Relaxed structures: amorphous Ge9In6Se66Te19

A learned potential made each cell by melting and quenching, and DFT then relaxed it at 0 K.

A cell of the glass, with its volume free (Ge9In6Se66Te19), relaxed in r2SCAN+rVV10:
100
Lattice="14.6412 0 0 0 14.6412 0 0 0 14.6412" pbc="T T T"
Te 0.863 13.446 0.021
Te 8.929 1.848 0.281
Se 7.267 6.08 0.29
Se 3.302 7.135 0.389
Te 10.994 3.596 0.884
Se 11.055 8.147 0.874
Se 3.664 12.807 1.188
Se 7.616 12.538 1.738
Se 1.131 3.052 1.898
Se 5.513 3.346 1.941
In 5.229 5.872 2.018
Te 9.951 13.287 2.002
Te 13.312 5.995 2.266
Se 0.221 10.371 2.25
Se 1.18 5.33 2.434
Se 12.787 11.519 2.371
Se 12.486 0.747 2.464
Se 4.011 10.804 2.514
Se 7.583 9.113 2.685
Se 9.179 5.433 2.927
Ge 13.399 13.503 3.603
Se 1.111 13.825 3.575
Se 5.877 0.489 3.667
In 14.008 2.534 3.744
Te 9.492 8.015 3.746
Se 4.467 7.408 3.866
Te 9.728 0.571 4.067
Ge 5.554 2.783 4.221
In 7.343 11.414 4.158
Se 12.652 4.687 4.389
Se 0.466 9.521 4.432
Se 4.746 11.574 4.573
Se 12.745 9.234 4.864
Te 9.435 4.065 4.996
Se 7.531 14.411 5.157
Se 3.509 3.169 5.28
In 3.704 5.705 5.651
Se 6.978 3.902 5.759
Se 12.538 13.567 5.837
Ge 1.125 14.593 5.832
Se 9.218 11.335 6.03
Se 1.15 6.325 6.129
Se 0.147 2.076 6.163
Se 8.547 7.41 6.184
Se 6.575 8.605 6.28
Se 3.434 14.489 6.293
Se 12.629 7.776 6.654
Se 3.126 9.241 6.946
Se 14.507 12.947 7.002
Ge 7.583 10.431 7.475
Se 5.879 12.157 7.639
Se 11.736 2.305 7.805
Se 4.777 5.87 8.084
Te 1.135 5.15 8.329
Ge 4.087 10.829 8.436
Te 13.665 9.141 8.606
Se 12.238 11.206 8.605
Ge 3.126 14.485 8.622
Se 9.533 2.299 8.679
Ge 3.602 7.765 8.772
Se 9.752 13.454 8.8
Te 8.566 4.702 8.896
Se 2.317 12.288 9.12
Se 13.186 5.435 9.162
Se 1.345 1.284 9.316
Se 8.066 9.626 9.602
Se 5.142 0.47 9.718
Se 4.522 2.762 9.724
Se 12.916 3.159 9.653
Se 1.655 7.065 9.967
Te 10.338 6.364 10.156
In 10.224 10.854 10.189
Se 4.55 9.366 10.254
Se 2.564 2.528 10.985
Te 13.003 14.477 10.985
Te 10.153 14.556 10.972
Se 6.2 6.524 11.36
Se 7.279 13.345 11.543
Se 11.623 9.186 11.807
Se 0.42 10.646 11.779
Te 1.7 12.829 12.146
Se 13.566 6.6 12.478
Se 8.045 2.539 12.601
Se 9.871 5.897 12.631
Se 9.828 12.386 12.559
In 6.303 4.451 12.948
Se 2.825 5.808 13.066
Se 8.141 9.493 13.237
Se 12.092 11.721 13.232
Ge 6.598 7.725 13.337
Se 1.473 9.223 13.326
Se 12.329 2.985 13.368
Te 14.435 4.393 13.443
Ge 10.152 8.175 13.362
Te 6.38 14.522 13.537
Se 3.83 3.774 13.599
Te 12.772 14.24 13.765
Se 4.949 12.357 13.909
Se 4.724 8.883 14.264
Te 13.895 8.26 14.442

A cell of the glass, with its volume free (Ge9In6Se66Te19), relaxed in r2SCAN+rVV10:
100
Lattice="14.5635 0 0 0 14.5635 0 0 0 14.5635" pbc="T T T"
Se 2.013 11.835 0.01
Te 9.162 6.618 0.179
Se 1.339 7.212 0.201
Ge 6.078 8.402 0.269
Te 8.523 0.51 0.597
Se 13.255 10.949 0.671
Se 5.124 3.298 0.895
Se 5.599 12.423 1.203
Te 13.707 6.7 1.46
Se 4.114 9.083 1.498
Se 12.565 2.183 1.809
Te 2.975 4.252 1.941
Se 7.34 7.211 1.861
Se 10.489 3.224 2.036
Se 9.351 11.3 2.084
Ge 7.73 13.085 2.097
Se 4.405 14.261 2.111
Te 1.761 1.812 2.628
Te 6.389 2.08 2.761
Se 0.069 13.542 2.815
Se 12.735 10.345 2.917
Se 7.726 4.214 3.316
Se 0.432 5.42 3.32
Te 11.043 5.532 3.26
Se 5.249 10.113 3.284
Te 1.837 11.793 3.454
Te 3.687 6.778 3.956
Ge 12.91 12.441 4.095
Se 11.206 14.109 4.126
Se 9.209 10.654 4.339
Se 7.445 13.913 4.33
Se 0.458 2.532 4.715
Te 3.691 13.392 4.655
Se 5.604 8.22 4.752
Ge 9.441 12.869 5.143
Se 11.986 7.843 5.171
Se 11.512 4.018 5.328
In 14.355 6.89 5.43
Se 4.79 2.025 5.587
In 8.855 3.929 5.63
Se 0.761 0.745 6.217
Se 13.619 11.805 6.221
Se 5.407 4.197 6.274
Se 3.534 5.638 6.281
Se 1.787 8.279 6.321
Se 8.632 6.357 6.633
Se 6.283 10.945 6.597
Se 2.609 12.429 7.069
Se 8.153 1.936 7.163
In 11.396 6.189 7.167
Se 14.084 5.079 7.388
Se 9.369 12.835 7.475
In 11.939 12.935 7.841
Se 12.031 1.232 7.863
Ge 4.621 11.86 8.032
Te 4.265 1.443 8.107
Se 1.716 1.772 8.088
Te 7.167 9.227 8.358
Se 10.572 9.727 8.354
Se 1.083 8.507 8.576
Ge 9.895 2.175 8.688
Se 4.829 8.409 8.851
In 8.429 5.733 9.148
Ge 0.664 6.208 9.146
Se 5.733 13.753 9.096
Se 10.644 4.323 9.35
Se 11.658 7.823 9.278
Se 2.899 5.379 9.527
Te 0.705 13.234 9.739
Se 13.056 1.889 9.902
Se 4.055 10.408 9.857
Se 6.167 4.873 10.109
Se 12.99 12.137 10.057
Se 10.136 10.828 10.43
Se 9.333 0.923 10.633
Se 2.403 3.378 10.749
Te 7.809 11.956 10.791
Se 13.891 5.756 11.003
Se 8.513 7.616 10.973
Te 3.943 13.759 11.321
Se 0.588 10.009 11.605
Ge 11.444 1.304 11.669
Se 5.964 2.272 11.736
Te 0.326 0.46 11.907
Ge 6.923 6.168 11.951
Se 6.151 10.49 12.025
Se 3.935 3.294 12.508
In 14.512 7.719 12.606
Se 5.882 0.118 12.756
Se 2.553 10.39 12.837
Se 11.45 3.372 12.9
Se 5.047 7.169 13.073
Se 11.952 14.037 13.127
Se 8.074 4.695 13.468
Se 9.674 13.431 13.46
Se 12.046 7.605 13.556
Te 2.353 14.276 13.701
Te 11.364 10.056 13.856
Se 7.41 10.241 14.08
Te 13.584 3.158 14.222

A cell of the glass, with its volume free (Ge9In6Se66Te19), relaxed in r2SCAN+rVV10:
100
Lattice="14.643 0 0 0 14.643 0 0 0 14.643" pbc="T T T"
Se 9.5 2.002 0.195
In 11.774 13.169 0.16
Te 4.323 0.084 0.447
Se 1.466 9.026 0.772
Se 7.63 12.611 0.923
Se 12.216 0.938 1.015
Te 7.749 6.233 1.141
Ge 4.312 11.117 1.253
Te 4.553 3.85 1.446
Te 13.981 6.089 1.479
Se 0.077 12.506 1.709
Te 7.219 9.014 1.799
Se 12.676 8.218 1.873
Se 1.358 1.536 2.019
Se 11.117 11.416 2.008
Se 12.546 4.209 2.433
Se 5.902 12.368 2.544
Se 3.05 5.534 2.59
Se 2.745 9.879 2.557
Ge 13.166 11.443 3.169
Ge 0.724 14.243 3.201
Se 7.047 5.177 3.38
Se 5.677 8.44 3.706
Se 13.77 9.203 3.745
Se 10.219 7.102 4.108
Se 13.751 3.242 4.208
Se 2.688 13.354 4.168
Se 8.161 13.785 4.363
Se 13.46 0.001 4.576
Te 2.408 3.834 4.622
Te 9.867 2.793 4.694
Se 8.994 10.535 4.707
Ge 8.344 6.094 5.213
Se 13.287 12.422 5.336
Ge 6.918 9.589 5.434
Se 1.752 7.473 5.56
Se 10.449 8.902 5.566
Se 5.296 1.253 5.664
Te 10.052 0.302 5.756
Ge 3.112 0.21 5.964
Te 4.617 4.656 6.12
Se 5.465 11.341 6.14
Te 12.566 4.011 6.397
Ge 7.188 13.036 6.401
Se 1.643 1.984 6.523
Se 3.872 7.23 6.464
Se 8.713 4.191 6.611
Se 7.314 7.637 6.811
Se 13.003 8.023 7.124
Ge 0.355 6.901 7.441
Se 6.42 0.359 7.535
Se 0.037 4.566 7.769
Se 8.836 12.045 7.814
Se 3.08 13.469 7.831
Se 14.336 14.461 8.238
Te 12.113 1.035 8.388
Se 3.834 4.478 8.637
In 2.139 0.929 9.169
In 12.029 7.186 9.409
Se 1.499 7.619 9.447
Se 4.386 2.433 9.543
Se 7.89 5.463 9.488
Se 5.784 9.011 9.527
Se 10.325 9.119 9.642
Se 14.113 11.082 9.604
Se 11.73 4.602 9.707
Se 8.075 13.271 9.718
Se 5.786 12.711 9.84
Se 11.19 13.953 9.995
In 8.108 7.979 10.223
Te 1.957 11.201 10.237
Ge 9.621 4.485 10.755
In 13.765 13.672 10.848
Se 14.314 7.329 10.928
Se 9.002 2.157 11.009
Se 0.917 2.654 11.018
Se 5.562 10.751 11.119
Se 2.003 13.694 11.28
Se 13.53 1.658 11.636
Se 9.94 11.335 11.902
Te 6.753 2.645 12.041
In 13.761 9.901 12.022
Te 5.636 6.043 12.155
Se 3.698 7.698 12.163
Se 1.786 10.175 12.56
Te 2.636 1.548 12.906
Se 7.653 7.625 12.854
Se 9.881 5.271 13.067
Se 12.066 8.24 13.227
Se 13.626 12.335 13.161
Se 9.621 13.327 13.201
Se 3.954 3.886 13.636
Te 9.946 9.519 13.684
Te 6.674 14.113 13.66
Se 11.18 3.558 13.884
Te 2.591 6.964 14.395
Se 3.148 12.566 14.36
Te 14.485 1.417 14.462
Se 7.524 3.147 14.575
Se 5.531 9.532 14.572

A cell of the glass, with its volume free (Ge9In6Se66Te19), relaxed in r2SCAN+rVV10:
100
Lattice="14.7096 0 0 0 14.7096 0 0 0 14.7096" pbc="T T T"
Ge 8.668 3.148 0.012
Te 10.675 8.762 0.243
Se 8.065 0.786 0.32
Se 3.488 0.29 0.616
Ge 3.175 2.634 0.674
Se 8.741 7.231 0.73
Se 1.045 13.023 0.704
Se 14.404 11.088 0.872
Se 12.189 11.89 1.197
Te 2.897 9.391 1.399
Te 12.027 3.672 1.494
Se 1.133 3.501 1.563
Se 8.041 11.197 1.65
Se 4.316 11.474 1.552
Se 5.008 3.586 1.9
Se 9.649 0.095 1.952
Se 9.542 3.76 2.187
Se 14.292 6.601 2.586
Se 12.875 1.477 2.71
Ge 6.072 10.576 2.877
Te 0.853 14.35 2.871
Ge 8.475 13.044 3.045
Se 1.159 9.801 3.188
Se 12.35 5.458 3.346
Se 6.147 8.24 3.297
Te 11.373 10.729 3.334
Se 6.429 13.791 3.923
Te 4.207 2.725 4.161
Se 2.786 13.686 4.365
Se 7.224 4.625 4.605
Se 10.329 12.675 4.571
Se 13.787 2.141 4.765
Te 9.373 5.931 4.898
Ge 0.393 6.687 4.853
Se 6.004 11.669 5.015
Se 3.691 4.995 5.168
Se 1.87 8.555 5.192
Se 14.177 11.774 5.16
Se 8.562 1.487 5.659
Se 1.435 4.776 5.845
Te 5.693 8.632 5.791
Se 13.22 7.146 6.207
Se 12.462 0.958 6.314
Te 1.754 12.289 6.287
In 14.077 9.589 6.569
Se 7.992 9.284 6.653
Te 6.61 2.792 6.802
Se 8.526 14.292 7.064
Te 11.038 2.761 7.375
Te 9.023 7.049 7.38
Se 5.499 0.385 7.515
Se 3.347 1.382 7.496
Se 11.484 10.118 7.604
Se 11.768 12.377 8.108
Te 3.653 9.42 8.548
Se 7.901 3.374 8.939
Te 2.196 6.357 8.866
Se 0.544 10.38 8.907
Se 4.413 11.896 8.924
Te 14.374 12.748 9.025
Se 4.28 4.903 9.066
In 9.108 0.959 9.202
Se 12.809 3.291 9.241
Se 8.474 11.855 9.639
Te 3.271 2.666 9.691
Se 13.27 6.971 9.871
Se 5.57 8.454 9.895
In 11.54 8.965 10.061
Te 11.482 5.168 10.293
Se 11.302 0.247 10.509
Se 9.306 7.701 10.478
In 10.783 12.373 10.814
Se 7.501 0.504 11.343
Ge 4.133 12.018 11.291
Se 2.141 6.706 11.405
Se 3.6 14.367 11.358
Ge 7.734 12.861 11.637
Se 14.437 13.103 11.68
Se 12.434 10.613 11.758
Se 8.153 9.177 11.945
In 4.075 8.462 12.01
Se 0.637 0.508 12.115
Se 7.419 5.415 12.169
Se 2.558 10.6 12.248
Te 14.195 7.304 12.641
Se 6 11.687 12.723
Se 13.419 1.789 12.765
Se 14.05 4.617 12.79
In 10.07 0.549 12.937
Se 10.23 3.233 13.001
Se 3.111 3.644 13.233
Se 9.503 12.633 13.244
Te 5.015 0.536 13.27
Ge 7.43 7.471 13.432
Se 6.642 4.196 14.011
Se 11.986 6.753 13.981
Ge 1.256 4.731 14.242
Se 5.254 7.833 14.241
Se 12.387 0.483 14.436
Se 1.431 7.06 14.575

A cell of the glass, with its volume free (Ge9In6Se66Te19), relaxed in r2SCAN+rVV10:
100
Lattice="14.6544 0 0 0 14.6544 0 0 0 14.6544" pbc="T T T"
Se 1.879 2.271 0.026
Se 12.456 2.299 0.221
Se 1.938 8.912 0.276
Se 8.531 11.139 0.318
Te 8.526 0.164 0.427
Se 5.614 3.706 0.426
Ge 14.513 1.176 0.602
Te 8.665 6.478 0.86
Ge 1.973 4.414 1.059
Te 4.105 14.414 1.192
Se 13.041 8.615 1.502
Te 7.873 3.876 1.585
Se 5.606 8.97 1.661
Se 14.511 5.163 1.82
Te 4.249 11.523 1.912
Se 10.93 5.252 2.149
Ge 0.521 9.338 2.122
Se 7.771 9.945 2.144
Se 11.436 12.273 2.277
Se 9.916 1.122 2.386
Se 0.658 11.654 2.636
Se 6.142 1.095 2.71
Se 3.605 4.893 2.749
Se 14.09 0.505 2.852
Ge 13.21 11.798 3.725
Se 5.725 7.815 3.753
Ge 0.589 6.125 3.868
Se 0.963 1.896 3.95
Se 1.57 8.27 3.991
Se 9.361 14.198 4.025
Se 5.268 12.179 4.169
Te 2.648 0.012 4.551
Se 11.916 2.572 4.637
Te 11.238 5.025 4.592
Se 2.37 4.768 4.751
Se 12.51 9.804 4.825
Te 7.147 0.551 4.932
Se 13.388 6.238 5.39
In 5.827 9.904 5.381
Se 13.511 13.36 5.548
Se 8.432 9.866 5.694
Se 6.06 6.252 6.289
Se 4.623 2.594 6.388
Se 8.192 3.425 6.428
Se 0.573 12.024 6.436
Se 9.055 12.006 6.444
Ge 13.703 10.194 6.834
Se 3.049 0.839 6.878
In 10.622 2.426 6.916
Se 0.535 8.296 7.204
Se 4.006 9.367 7.261
Te 8.287 5.85 7.442
Te 14.169 3.161 7.667
Se 5.667 13.031 7.817
Se 10.569 14.634 7.753
Se 2.78 5.579 7.95
Ge 4.588 7.159 7.99
Te 6.103 2.503 8.442
Se 11.897 4.093 8.442
Ge 7.741 12.039 8.455
Se 12.299 10.716 8.599
Se 0.384 13.888 8.916
Se 7.356 9.826 9.107
Se 0.202 8.273 9.533
Te 9.003 0.659 9.634
Se 4.385 12.631 9.723
Se 0.656 3.129 9.884
In 4.85 10.027 10.031
In 14.201 11.696 10.136
Te 3.957 1.776 10.201
Se 5.29 7.313 10.187
Te 1.905 5.898 10.338
Se 9.751 7.859 10.419
Se 1.574 9.989 10.426
Se 8.738 12.954 10.458
Se 8.977 4.191 10.721
Se 0.285 0.657 10.81
Se 12.544 0.744 11.049
Te 12.605 6.285 11.411
Te 8.698 9.819 11.703
Se 5.911 1.339 11.785
Ge 9.178 6.188 11.992
Se 12.694 9.085 11.979
Se 3.243 4.195 12.165
Se 12.612 11.585 12.229
Te 12.403 2.864 12.378
Te 6.366 3.789 12.575
Se 5.085 10.023 12.742
Te 9.006 2.618 12.886
Se 0.045 5.846 12.856
Se 7.236 6.713 13.298
Se 4.273 13.676 13.372
Se 10.298 13.995 13.427
Se 10.985 6.015 13.536
Se 3.415 11.462 13.484
In 14.284 8.262 13.877
Se 2.925 5.791 13.974
Se 10.161 9.751 13.956
Se 0.089 13.868 14.026
In 12.4 12.88 14.595

A cell of the glass, with its volume free (Ge9In6Se66Te19), relaxed in r2SCAN+rVV10:
100
Lattice="14.7255 0 0 0 14.7255 0 0 0 14.7255" pbc="T T T"
Se 0.639 3.579 0.235
Se 6.106 3.531 0.337
In 2.889 10.636 0.304
Se 8.03 10.322 0.548
Se 11.782 12.246 0.489
Se 13.239 1.131 0.746
Te 2.978 0.333 0.8
Te 1.351 7.232 0.774
In 14.18 13.311 1.155
Se 0.323 10.323 1.373
Ge 6.061 11.414 1.486
Te 6.309 1.292 1.552
Se 1.828 2.441 1.992
Se 9.405 6.82 2.035
In 4.124 3.979 2.057
Te 9.13 1.362 2.216
Se 11.828 4.288 2.194
Se 4.524 9.789 2.226
Se 9.132 13.505 2.434
Ge 8.748 9.112 2.501
Te 12.663 6.6 2.783
Te 12.097 0.63 2.986
Se 0.471 6.257 2.982
Se 3.99 6.384 2.991
Se 10.7 10.345 3.167
Se 6.968 12.882 3.229
Se 8.132 5.42 3.446
Se 2.364 13.397 3.625
Se 5.297 2.173 3.704
Se 0.016 13.766 3.651
Se 1.81 9.362 4.193
Se 7.379 9.184 4.385
Te 11.84 3.088 4.501
Ge 2.57 11.482 4.962
Se 4.948 11.393 5.052
Te 4.979 5.834 5.242
Se 1.885 2.955 5.521
In 8.416 6.978 5.494
Te 9.955 10.463 5.643
Se 12.394 11.419 5.982
Se 10.673 8.005 6.228
Se 11.738 13.635 6.271
Se 11.466 5.305 6.421
Ge 1.332 9.222 6.523
Se 13.988 8.104 6.578
Se 5.435 13.055 6.634
Se 2.973 6.119 6.804
Se 0.363 4.055 6.93
Se 3.274 1.708 6.995
Se 1.372 11.57 7.017
Se 9.23 2.251 7.364
Se 13.379 2.529 7.419
Se 6.942 9.588 7.512
Se 4.97 3.067 7.769
Se 7.716 5.765 7.804
Se 3.062 8.247 7.815
Ge 9.836 4.529 7.925
Te 14.606 0.442 8.415
Ge 6.048 11.576 8.406
Se 12.315 14.09 8.523
Te 13.606 7.786 9.065
Se 9.654 1.189 9.37
In 7.481 8.023 9.529
Se 3.989 11.125 9.545
Se 7.792 12.627 9.547
Te 10.612 10.699 9.623
Se 4.42 0.335 9.735
Te 3.833 4.315 9.93
Se 11.134 4.735 9.925
Se 13.118 10.093 9.944
Se 1.6 3.046 10.233
Se 5.079 7.374 10.462
Se 2.494 13.996 10.535
Se 7.728 1.956 10.644
Se 9.788 8.52 10.643
In 6.294 13.99 11.204
Te 13.116 2.545 11.305
Se 7.864 5.792 11.643
Se 4.561 11.774 11.749
Ge 1.963 1.233 11.79
Se 5.125 3.675 11.887
Ge 9.86 4.527 11.962
Se 6.367 10.283 12.278
Se 14.604 11.673 12.392
Se 9.449 12.863 12.353
Se 14.482 0.833 12.639
Te 13.532 4.958 12.574
Ge 4.9 8.402 12.598
Te 9.029 2.17 12.844
Se 2.633 8.996 12.95
Se 3.714 1.696 13.385
Te 8.04 7.723 13.36
Se 7.602 13.913 13.471
Te 11.366 14.074 13.527
Se 11.26 5.436 13.694
Se 1.198 12.99 13.88
Te 13.763 9.839 13.984
Se 2.353 5.094 14.368
Se 5.781 7.121 14.414
Se 4.672 12.606 14.664
